Relaxed structures: amorphous Si63Sr21K16 oxide

A learned potential made each cell by melting and quenching, and DFT then relaxed it at 0 K.

A cell of the glass, with its volume free (K6O61Si25Sr8), relaxed in r2SCAN+rVV10:
100
Lattice="11.4804 0 0 0 11.4804 0 0 0 11.4804" pbc="T T T"
O 6.005 5.332 0.102
O 8.253 3.83 0.152
Si 11.048 9.467 0.179
Sr 3.868 2.279 0.381
O 0.42 10.862 0.351
O 3.438 4.691 0.679
O 4.252 7.165 0.659
O 9.517 9.908 0.655
O 4.825 9.605 0.79
Si 5.527 11.12 0.83
Si 6.889 4.248 0.974
K 6.925 7.779 1.014
O 7.168 10.814 0.997
Sr 10.242 2.514 1.103
O 6.075 2.985 1.437
O 11.45 8.457 1.433
O 1.547 1.351 1.604
Si 0.58 0.035 1.843
O 4.937 0.295 2.175
O 7.591 5.126 2.203
O 10.673 0.551 2.429
O 0.411 3.633 2.41
Si 1.586 2.599 2.761
O 3.11 3.069 2.763
Si 0.87 8.718 2.782
O 1.32 10.337 2.751
O 2.136 7.796 2.87
Sr 3.487 5.731 3.015
K 8.863 10.357 3.087
K 10.522 5.751 3.194
O 5.167 7.758 3.179
Sr 3.78 9.773 3.347
Sr 5.229 2.27 3.602
Si 7.099 5.172 3.784
O 5.62 4.651 3.956
O 11.301 8.586 4.033
O 1.28 1.804 4.192
O 7.359 6.71 4.262
Si 6.084 7.726 4.465
O 8.27 4.294 4.557
O 6.739 9.227 4.715
O 3.613 1.245 5.299
O 9.151 8.641 5.344
O 2.584 3.731 5.37
Si 2.204 2.122 5.493
O 3.158 8.99 5.523
Si 10.752 8.289 5.55
O 8.325 11.117 5.634
O 2.812 6.313 5.678
O 10.88 6.634 5.683
O 5.25 7.28 5.781
K 11.077 0.218 5.929
O 6.093 0.941 5.92
Si 7.877 9.508 5.869
O 8.436 2.231 6.095
Si 8.506 3.865 6.113
Si 3.699 7.664 6.143
Si 7.63 0.873 6.447
Si 2.481 4.929 6.451
Si 4.56 0.941 6.634
O 9.99 4.314 6.579
O 11.251 9.104 6.8
O 1.501 1.752 6.85
O 7.334 4.524 7.012
Si 10.938 5.62 6.983
O 0.97 4.932 7.084
O 4.6 2.338 7.425
O 7.449 9.25 7.351
O 4.254 11.14 7.461
O 3.542 4.684 7.626
O 3.693 7.622 7.799
O 7.757 0.581 8.049
O 10.576 6.289 8.345
K 1.903 9.853 8.314
O 6.105 6.482 8.379
O 10.412 1.029 8.548
Si 4.185 3.453 8.514
Si 6.788 5.008 8.471
Sr 9.402 8.361 8.637
Sr 0.676 2.752 8.796
Si 4.708 7.089 8.933
O 5.666 3.977 9.038
Sr 5.934 10.435 8.955
Si 8.938 1.163 9.093
O 8.434 2.706 9.232
O 8.097 5.204 9.437
O 3.138 2.946 9.595
O 3.982 5.982 9.879
O 5.017 8.339 9.955
Si 8.926 3.97 10.125
O 11.058 8.806 10.242
O 7.783 9.456 10.238
K 1.065 6.643 10.318
O 10.497 3.864 10.399
O 8.709 0.478 10.58
O 2.548 8.868 10.831
O 5.242 0.372 10.927
Si 3.996 8.571 11.306
Si 8.279 10.528 11.285
Si 4.391 5.694 11.438

A cell of the glass, with its volume free (K6O59Si24Sr8), relaxed in r2SCAN+rVV10:
97
Lattice="11.3042 0 0 0 11.3042 0 0 0 11.3042" pbc="T T T"
K 10.869 0.377 0.323
O 2.501 0.611 0.316
O 1.432 9.47 0.368
O 4.127 9.807 0.379
Sr 10.026 5.893 0.556
O 7.171 6.322 0.644
O 1.111 6.758 0.824
Si 2.695 10.387 0.838
O 10.321 8.338 0.882
Si 0.585 8.237 1.152
K 5.04 2.246 1.264
O 8.689 2.901 1.422
O 3.29 4.822 1.553
Sr 8.167 9.523 1.721
O 11.105 3.994 1.86
Si 7.019 6.319 2.259
Si 9.968 3.03 2.44
O 2.704 10.443 2.457
O 5.776 5.371 2.645
O 8.433 5.548 2.599
O 10.474 1.516 2.797
Si 4.179 5.058 2.849
O 0.97 8.486 2.756
O 7.094 7.755 2.921
Sr 1.223 5.695 3.175
O 4.217 3.512 3.532
Si 1.528 9.841 3.469
O 6.538 10.751 3.478
K 4.787 8.72 3.589
O 9.392 10.235 3.604
O 0.48 10.996 3.714
O 3.528 6.148 3.834
K 1.733 2.032 3.878
O 9.577 3.697 3.913
Si 10.057 0.342 3.954
Si 9.158 5.292 4.028
O 8.468 1.209 4.294
O 10.364 6.254 4.309
Si 6.976 0.58 4.488
O 5.939 1.87 4.598
O 2.413 9.339 4.735
Si 4.886 3.034 4.932
O 8.018 5.202 5.208
Sr 8.098 8.866 5.304
O 10.551 0.828 5.516
O 1.766 4.425 5.581
O 5.545 4.351 5.616
O 5.936 7.009 5.553
O 3.683 2.567 5.917
Si 6.569 5.603 5.863
O 6.988 11.252 6.06
Sr 9.113 2.855 6.195
Sr 3.569 6.364 6.246
Si 2.304 9.51 6.368
O 10.018 9.723 6.632
O 1.212 10.662 6.595
Si 2.511 3.517 6.682
K 11.132 6.842 6.701
Si 10.935 10.991 6.656
O 3.705 10.232 6.832
O 2.095 8.087 7.02
O 8.539 7.472 7.195
O 1.544 2.308 7.271
Si 6.824 0.746 7.488
O 7.26 2.273 7.479
O 6.793 5.419 7.493
O 3.224 4.414 7.82
O 5.244 0.778 7.937
O 10.888 0.574 8.062
O 9.281 5.142 8.072
Si 8.074 6.268 8.074
Si 4.154 10.923 8.208
O 10.606 3.078 8.305
Si 0.435 1.916 8.361
O 7.614 11.143 8.593
Sr 5.436 3.635 8.865
O 2.968 0.303 9.072
K 9.925 8.828 9.109
O 4.811 9.745 9.119
Si 10.212 4.393 9.182
O 7.724 6.681 9.6
O 0.077 5.291 9.745
O 1.054 1.854 9.863
O 5.102 5.992 10.096
Si 2.623 1.447 10.193
Si 7.833 11.297 10.2
O 3.568 2.698 10.311
O 9.254 3.944 10.427
O 8.424 1.465 10.551
Sr 2.604 5.219 10.618
Si 6.393 6.764 10.583
Si 5.363 9.735 10.632
O 8.837 10.261 10.814
O 6.669 3.385 10.945
O 6.175 8.381 10.905
O 6.327 11.036 10.911
Si 8.157 2.952 11.165

A cell of the glass, with its volume free (K6O59Si24Sr8), relaxed in r2SCAN+rVV10:
97
Lattice="11.4402 0 0 0 11.4402 0 0 0 11.4402" pbc="T T T"
O 3.264 2.367 0
O 6.461 2.965 0.078
Sr 4.498 4.545 0.159
O 2.856 9.649 0.356
O 10.736 3.584 0.57
Si 11.17 5.155 0.838
K 5.082 0.866 0.871
O 8.708 8.963 1.021
O 7.03 5.639 1.093
Si 7.364 9.862 1.34
K 1.356 1.858 1.697
O 1.136 5.118 1.664
O 9.996 5.807 1.676
Sr 8.131 3.475 1.919
O 3.692 5.868 1.869
O 1.745 7.732 1.92
Si 2.268 9.284 1.886
O 6.345 8.923 2.209
O 7.839 11.111 2.249
Si 2.223 6.202 2.3
O 1.185 10.325 2.373
Sr 8.229 6.989 2.713
O 3.679 9.36 2.725
O 6.849 1.899 3.321
Si 5.16 9.422 3.268
Sr 10.442 10.631 3.375
Si 7.035 0.348 3.595
O 5.548 10.988 3.557
O 11.184 1.626 3.66
O 1.916 5.987 3.904
O 8.319 4.459 4.068
K 10.947 4.92 4.181
O 9.468 8.6 4.156
O 6.588 6.302 4.604
O 5.33 8.525 4.583
O 7.833 11.419 4.91
Si 11.133 1.742 5.232
Si 2.608 5.433 5.261
Si 7.826 5.39 5.266
O 4.004 6.258 5.396
Si 5.382 7.098 5.396
K 3.705 1.224 5.466
O 2.767 3.891 5.56
O 9.071 6.44 5.59
Si 9.561 8.052 5.66
O 10.61 0.175 5.798
Sr 7.952 2.364 5.876
O 10.376 2.959 5.906
O 11.185 7.951 6.07
O 1.076 1.507 6.239
O 1.448 5.899 6.411
O 7.38 4.691 6.619
Sr 6.47 10.01 6.626
O 3.996 10.192 6.619
O 8.664 8.705 6.801
O 5.919 1.316 6.944
O 5.784 7.409 6.885
Si 0.327 0.194 6.956
Si 0.868 7.304 7.018
O 1.36 10.447 7.059
O 2.232 8.149 7.257
K 4.962 4.332 7.428
Si 2.764 9.707 7.439
Sr 1.05 3.648 7.657
Sr 7.71 6.854 8.098
O 11.132 0.477 8.41
O 0.14 6.904 8.444
Si 5.996 1.373 8.529
O 6.933 2.686 8.898
K 4.294 7.45 9.043
O 6.361 8.983 8.995
O 6.868 0.109 9.103
O 3.116 3.69 9.12
O 3.051 9.818 9.079
O 1.954 1.311 9.321
O 4.582 1.443 9.322
O 10.858 3.342 9.286
Si 0.591 0.549 9.769
Si 3.225 2.261 9.845
Si 7.059 10.115 9.819
Si 0.283 7.179 10.045
O 8.663 9.756 9.986
O 5.952 5.905 10.058
O 1.707 7.921 10.25
O 8.169 4.631 10.299
O 0.854 10.487 10.301
Si 7.542 3.105 10.351
Si 2.125 9.5 10.371
Si 10.426 2.704 10.639
O 8.224 7.176 10.614
O 10.632 8.21 10.653
O 8.856 2.228 10.798
O 0.132 5.801 10.827
Si 9.094 8.505 10.906
O 11.252 1.3 10.963
Si 7.263 5.849 10.974
O 6.612 10.3 11.421

A cell of the glass, with its volume free (K6O59Si24Sr8), relaxed in r2SCAN+rVV10:
97
Lattice="11.3609 0 0 0 11.3609 0 0 0 11.3609" pbc="T T T"
O 8.544 2.532 0.259
Si 5.442 5.96 0.621
Si 0.311 9.312 0.592
K 3.774 10.541 0.586
O 2.678 3.849 0.666
O 0.165 6.011 0.688
Sr 10.611 3.616 0.833
O 7.077 6.16 0.789
O 6.59 9.157 0.798
Sr 6.243 2.223 0.907
O 1.226 10.622 0.985
Si 0.745 0.818 1.213
O 10.542 0.898 1.265
O 5.038 4.644 1.512
O 4.826 7.249 1.479
O 9.347 7.062 1.66
O 0.277 8.373 1.921
Si 10.995 6.825 1.973
Si 5.853 8.389 1.998
Si 3.575 4.117 2.061
Si 7.916 6.526 2.169
O 1.617 1.41 2.471
O 4.045 2.614 2.581
O 4.941 9.401 2.836
K 8.394 10.694 2.782
O 7.689 1.926 2.923
O 7.061 7.744 2.89
O 10.311 3.166 3.143
O 2.769 4.974 3.093
O 7.997 5.287 3.158
Si 2.968 1.621 3.324
O 3.725 0.194 3.374
O 11.23 6.283 3.423
Si 9.022 2.396 3.688
Si 4.816 10.507 4.024
K 1.342 8.283 4.4
O 9.515 0.994 4.545
Sr 0.731 4.42 4.525
O 6.158 11.148 4.503
O 2.71 2.382 4.715
Si 7.782 4.895 4.746
O 8.416 3.384 4.888
Sr 6.086 2.227 5.032
O 6.265 4.797 5.182
O 3.972 9.71 5.194
O 0.606 1.479 5.343
K 4.104 6.1 5.52
O 8.743 5.917 5.602
Si 10.476 1.067 5.838
Si 2.017 1.765 6.205
O 1.48 6.412 6.157
O 3.413 0.758 6.292
Si 3.393 10.509 6.482
O 1.832 9.982 6.552
O 10.679 10.967 6.634
O 9.927 2.155 6.878
O 1.929 3.258 6.89
O 7.214 1.811 7.066
K 7.513 9.029 7.087
Si 9.082 5.643 7.191
O 10.696 5.438 7.345
Si 0.749 10.862 7.435
O 8.323 4.225 7.51
Si 0.774 6.171 7.542
O 1.387 0.948 7.637
Si 8.5 2.588 7.561
O 4.186 4.296 7.715
O 5.253 7.687 7.828
O 4.262 10.189 7.795
Si 2.707 3.974 8.134
O 8.443 6.773 8.102
O 1.742 5.271 8.544
Sr 6.101 5.442 8.517
O 0.458 7.461 8.568
Si 4.47 8.775 8.641
O 0.653 10.062 8.845
K 5.281 1.546 8.858
O 2.897 8.345 8.96
O 8.798 2.335 9.152
Si 1.338 8.648 9.246
O 2.596 3.113 9.513
O 7.825 9.345 9.769
O 5.128 9.333 10.032
O 6.667 3.657 10.144
Si 8.26 3.458 10.316
Sr 9.229 7.262 10.341
O 9.2 4.763 10.39
Sr 9.16 0.291 10.623
O 4.768 6.002 10.559
Si 6.595 9.849 10.638
Sr 2.296 6.088 10.869
O 1.31 8.508 10.872
O 6.639 0.067 10.953
Si 2.71 2.508 11.006
O 3.976 1.608 11.24
O 1.26 1.772 11.314
O 10.267 9.516 11.279

A cell of the glass, with its volume free (K6O59Si24Sr8), relaxed in r2SCAN+rVV10:
97
Lattice="11.5384 0 0 0 11.5384 0 0 0 11.5384" pbc="T T T"
O 1.382 0.46 0.039
O 4.182 7.958 0.043
O 6.214 9.775 0.068
O 8.867 3.428 0.15
O 4.05 0.527 0.331
Si 2.569 8.19 0.283
O 2.469 9.788 0.54
K 1.776 4.71 0.649
Si 8.875 1.896 0.728
Si 2.705 11.379 0.824
O 6.993 4.893 1.32
Sr 5.125 2.566 1.406
O 10.171 1.504 1.498
Si 6.737 9.745 1.621
K 10.936 10.654 1.639
O 7.531 1.594 1.71
O 2.256 7.418 1.72
O 8.245 10.464 1.728
K 4.84 6.186 1.966
O 2.471 0.082 2.424
O 6.443 8.393 2.371
O 6.104 11.045 2.536
Si 7.636 0.217 2.646
O 3.538 3.608 2.633
O 1.33 9.419 3.131
Si 1.721 7.872 3.177
O 1.346 4.746 3.503
K 7.805 6.275 3.519
O 0.358 7.089 3.627
Si 2.037 10.774 3.754
K 10.132 2.459 3.897
Si 2.773 4.011 3.935
O 8.252 0.442 4.063
O 2.955 7.532 4.192
Sr 5.371 9.366 4.416
O 0.713 11.528 4.373
Si 0.523 5.726 4.514
O 3.655 5.099 4.818
O 3.161 10.411 4.799
O 2.214 2.832 4.904
O 10.682 5.028 4.926
Si 3.06 6.477 5.488
O 6.834 7.901 5.587
O 4.34 1.641 5.746
O 8.242 4.361 5.671
O 1.468 6.069 5.803
Si 0.408 0.212 5.957
Si 9.51 5.21 6.116
O 9.228 6.838 6.051
O 10.647 1.108 6.171
Si 2.847 2.064 6.183
O 5.849 10.944 6.156
Sr 8.264 0.191 6.442
O 1.718 0.961 6.589
O 3.863 7.154 6.649
Si 7.928 7.619 6.665
Si 5.229 0.746 6.829
O 0.286 10.342 6.772
O 8.555 9.025 7.323
Sr 3.673 9.664 7.253
O 2.815 3.106 7.424
O 6.453 1.579 7.482
O 10.079 4.792 7.554
Sr 11.221 2.784 7.833
Sr 7.297 3.801 7.873
O 4.155 0.36 7.972
O 7.476 6.715 8.003
O 1.688 8.422 7.992
Si 0.684 9.613 8.189
O 9.041 1.881 8.483
Si 9.208 9.277 8.791
O 5.24 4.966 8.91
O 10.805 9.144 8.865
Si 2.651 3.09 9.044
Sr 3.313 6.568 8.987
K 11.422 6.472 9.123
O 8.778 10.822 9.074
O 1.35 10.757 9.176
O 1.576 1.879 9.374
O 1.95 4.468 9.433
O 4.822 9.447 9.423
Si 9.289 0.775 9.589
Si 7.588 6.907 9.618
O 4.083 2.73 9.767
O 8.688 8.124 9.819
Sr 5.476 0.387 9.903
O 10.89 0.716 9.903
Si 0.962 0.533 10.027
Si 4.976 4.092 10.208
O 8.054 5.513 10.321
O 6.254 7.397 10.345
O 6.461 3.407 10.673
O 1.726 7.458 10.721
Si 5.346 8.693 10.708
O 8.455 0.963 10.959
Si 7.572 4.403 11.484
O 4.284 4.658 11.51

A cell of the glass, with its volume free (K6O59Si24Sr8), relaxed in r2SCAN+rVV10:
97
Lattice="11.4532 0 0 0 11.4532 0 0 0 11.4532" pbc="T T T"
Si 7.124 3.617 0.005
O 1.233 5.129 0.236
Si 7.261 6.616 0.18
O 0.742 11.132 0.442
Si 4.377 2.484 0.526
O 3.539 3.922 0.545
O 9.938 9.528 0.484
Si 11.157 10.304 1.283
K 6.062 11.188 1.271
O 10.466 4.162 1.375
O 7.571 3.351 1.468
Si 1.037 7.779 1.502
O 3.848 9.666 1.512
Si 0.338 4.956 1.596
O 7.254 6.349 1.764
O 4.573 1.992 2.004
O 0.099 6.548 1.998
O 0.427 9.109 2.173
O 2.435 7.521 2.281
O 10.433 11.197 2.429
O 4.933 7.29 2.457
Si 3.791 8.461 2.532
O 1.305 4.341 2.781
Sr 8.809 4.592 3.027
Si 6.373 6.866 3.056
K 2.168 0.261 3.171
Sr 4.18 4.154 3.434
O 7.121 8.224 3.554
O 10.998 2.741 4.013
O 6.388 5.609 4.047
Si 10.244 10.789 4.01
O 3.778 9.031 4.062
O 9.254 9.504 4.098
Si 0.947 3.671 4.287
O 9.258 6.721 4.321
O 9.333 0.642 4.493
Si 8.495 8.126 4.519
O 2.258 2.805 4.626
Sr 1.091 7.048 4.639
O 3.361 6.054 4.825
O 0.099 10.654 4.871
Si 10.016 1.996 5.05
K 6.497 10.517 5.095
O 0.471 4.831 5.27
O 8.663 2.924 5.424
Si 3.348 9.472 5.584
O 3.203 11.067 5.661
O 6.225 1.599 5.798
O 7.928 8.204 6.019
O 2.094 8.649 6.128
O 4.733 4.166 6.176
Si 3.998 5.578 6.186
Sr 7.691 5.832 6.25
O 10.849 1.718 6.429
Sr 3.833 1.849 6.357
Si 7.534 2.143 6.45
O 4.694 9.121 6.535
O 5.212 6.543 6.947
O 8.445 0.981 7.195
Sr 1.075 10.778 7.169
O 2.843 5.623 7.406
O 7.356 3.262 7.676
Si 4.98 8.018 7.653
K 8.901 9.686 7.738
Si 9.973 1.283 7.772
K 0.194 4.553 7.785
O 8.837 5.211 8.402
O 10.568 0.072 8.537
O 6.278 8.366 8.543
O 4.022 2.71 8.641
O 9.892 2.723 8.561
Si 2.7 6.513 8.745
O 3.736 7.758 8.704
O 2.258 0.77 8.753
Si 8.593 3.701 8.759
Sr 5.407 4.456 8.803
O 1.141 6.839 9.005
O 1.366 9.443 9.178
Si 2.907 1.982 9.51
O 10.458 8.252 9.699
Si 0.637 8.213 9.796
O 1.854 3.203 10.03
O 3.212 5.524 9.964
Si 6.396 9.002 10.073
O 8.113 3.189 10.228
O 8.023 9.354 10.172
O 5.425 10.192 10.351
Si 9.31 8.577 10.81
Sr 2.91 10.433 10.766
Si 2.439 4.441 10.925
O 3.531 1.473 10.991
O 6.812 5.196 10.969
O 5.71 2.861 11.083
O 6.216 7.726 11.104
K 10.761 1.908 11.224
O 8.769 7.13 11.315
O 1.141 7.984 11.357
